Relaxed structures: Fm-3m LiI(111) on P63/mmc MnTe(0001)

2 cells of LiI(111) on 2 of MnTe(0001), with [1-10] along [2-1-10]; the film is strained by −2.6% and −2.6% in the plane and +1.4% along its normal. The learned potential PET-MAD placed the film on the substrate, for up to three pairs of terminations. DFT then relaxed up to 6 Å on each side of the interface, with the rest of the substrate held and the rest of the film rigid, and the same atoms of each slab alone.

The interface (12 I, 12 Li, 14 Mn and 14 Te atoms), relaxed in r2SCAN+rVV10:
52
Lattice="-2.0563 3.5617 0 -6.169 -3.5617 0 0 0 57.6" pbc="T T F"
Te -4.399 -2.536 6.534
Mn -4.526 -0.231 8.081
Mn -5.954 -3.433 8.531
Te -2.032 -1.171 9.736
Te -6.174 -1.188 10.258
Mn -4.019 0.064 11.676
Mn -0.094 -0.051 11.807
Te -4.113 -2.374 13.48
Te -2.056 1.187 13.48
Mn -4.113 0 15.123
Mn 0 0 15.123
Te -6.169 -1.187 16.766
Te -2.056 -1.187 16.766
Mn -4.113 0 18.409
Mn 0 0 18.409
Te -4.113 -2.374 20.052
Te -2.056 1.187 20.052
Mn -4.113 0 21.695
Mn 0 0 21.695
Te -6.169 -1.187 23.337
Te -2.056 -1.187 23.337
Mn -4.088 0.017 25.007
Mn -0.034 -0.016 25.057
Te -4.107 -2.364 26.648
Te -2.082 1.179 26.78
Mn -4.228 -0.058 28.347
Mn -6.068 -3.49 28.447
Te -6.158 -1.165 30.065
I -2.075 -1.181 30.153
Li -6.048 -3.467 31.89
Li -4.264 -0.053 31.994
I -2.076 1.208 33.646
I -4.126 -2.348 33.734
Li -2.046 -1.143 35.429
Li -6.223 -1.18 35.461
I -4.134 0.026 37.191
I -0.021 0.026 37.191
Li -4.134 -2.349 38.939
Li -2.077 1.213 38.939
I -6.19 -1.161 40.688
I -2.077 -1.161 40.688
Li -4.134 0.026 42.436
Li -0.021 0.026 42.436
I -4.134 -2.349 44.184
I -2.077 1.213 44.184
Li -6.124 -1.117 45.889
Li -2.157 -1.2 45.99
I -0.024 0.024 47.472
I -4.126 0.031 47.836
Li -1.918 1.305 49.091
Li -4.638 -2.643 49.673
I -6.55 -1.374 51.098

The strained slab of Fm-3m LiI(111) alone (12 I and 12 Li atoms), relaxed in r2SCAN+rVV10:
24
Lattice="-2.0563 3.5617 0 -6.169 -3.5617 0 0 0 34.56" pbc="T T F"
I -1.722 -0.957 6.87
Li -3.633 0.315 8.296
Li -0.188 -0.066 8.876
I -4.151 -2.354 10.131
I -2.082 1.214 10.495
Li -6.124 -1.112 11.979
Li -2.157 -1.198 12.079
I -4.141 0.026 13.784
I -0.028 0.026 13.784
Li -4.141 -2.349 15.532
Li -2.085 1.213 15.532
I -6.197 -1.162 17.28
I -2.085 -1.162 17.28
Li -4.141 0.026 19.028
Li -0.028 0.026 19.028
I -4.141 -2.349 20.776
I -2.085 1.213 20.776
Li -6.131 -1.117 22.481
Li -2.164 -1.2 22.583
I -0.031 0.024 24.065
I -4.133 0.031 24.428
Li -1.926 1.305 25.684
Li -4.645 -2.643 26.265
I -6.557 -1.374 27.69

The interface (12 I, 12 Li, 14 Mn and 14 Te atoms), relaxed in r2SCAN+rVV10:
52
Lattice="-2.0563 3.5617 0 -6.169 -3.5617 0 0 0 60.48" pbc="T T F"
Te -4.399 -2.536 7.381
Mn -4.526 -0.231 8.927
Mn -5.954 -3.433 9.377
Te -2.032 -1.171 10.583
Te -6.174 -1.188 11.105
Mn -4.019 0.064 12.523
Mn -0.094 -0.051 12.654
Te -4.113 -2.374 14.327
Te -2.056 1.187 14.327
Mn -4.113 0 15.97
Mn 0 0 15.97
Te -6.169 -1.187 17.613
Te -2.056 -1.187 17.613
Mn -4.113 0 19.256
Mn 0 0 19.256
Te -4.113 -2.374 20.899
Te -2.056 1.187 20.899
Mn -4.113 0 22.541
Mn 0 0 22.541
Te -6.169 -1.187 24.184
Te -2.056 -1.187 24.184
Mn -4.039 0.044 25.815
Mn -0.089 -0.047 25.951
Te -4.098 -2.363 27.336
Te -2.072 1.18 27.812
Mn -4.272 -0.088 28.973
Mn -5.791 -3.335 29.425
Te -5.878 -1.01 30.888
Li -5.699 -0.778 33.86
I -3.51 -1.888 34.777
I -1.611 1.59 34.81
Li -5.719 -3.155 36.45
Li -3.541 0.474 36.677
I -5.642 -0.737 38.297
I -1.525 -0.735 38.351
Li -3.585 -1.923 40.07
Li -1.529 1.638 40.07
I -5.642 -3.111 41.818
I -3.585 0.451 41.818
Li -5.642 -0.736 43.567
Li -1.529 -0.736 43.567
I -3.585 -1.923 45.315
I -1.529 1.638 45.315
Li -5.642 -3.111 47.063
Li -3.585 0.451 47.063
I -5.64 -0.738 48.748
I -1.528 -0.741 48.813
Li -3.647 -1.955 50.429
Li -1.451 1.684 50.624
I -5.557 -3.066 52.232
I -3.673 0.395 52.307
Li -1.462 -0.704 53.125

The strained slab of Fm-3m LiI(111) alone (12 I and 12 Li atoms), relaxed in r2SCAN+rVV10:
24
Lattice="-2.0563 3.5617 0 -6.169 -3.5617 0 0 0 33.6" pbc="T T F"
Li -5.699 -0.77 7.241
I -3.491 -1.872 8.068
I -1.608 1.593 8.133
Li -5.714 -3.15 9.744
Li -3.521 0.493 9.938
I -5.638 -0.734 11.557
I -1.525 -0.733 11.621
Li -3.579 -1.92 13.305
Li -1.523 1.642 13.305
I -5.636 -3.107 15.053
I -3.579 0.454 15.053
Li -5.636 -0.733 16.801
Li -1.523 -0.733 16.801
I -3.579 -1.92 18.549
I -1.523 1.642 18.549
Li -5.636 -3.107 20.297
Li -3.579 0.454 20.297
I -5.634 -0.735 21.983
I -1.522 -0.737 22.048
Li -3.641 -1.951 23.664
Li -1.445 1.687 23.859
I -5.551 -3.063 25.466
I -3.667 0.398 25.541
Li -1.456 -0.701 26.359
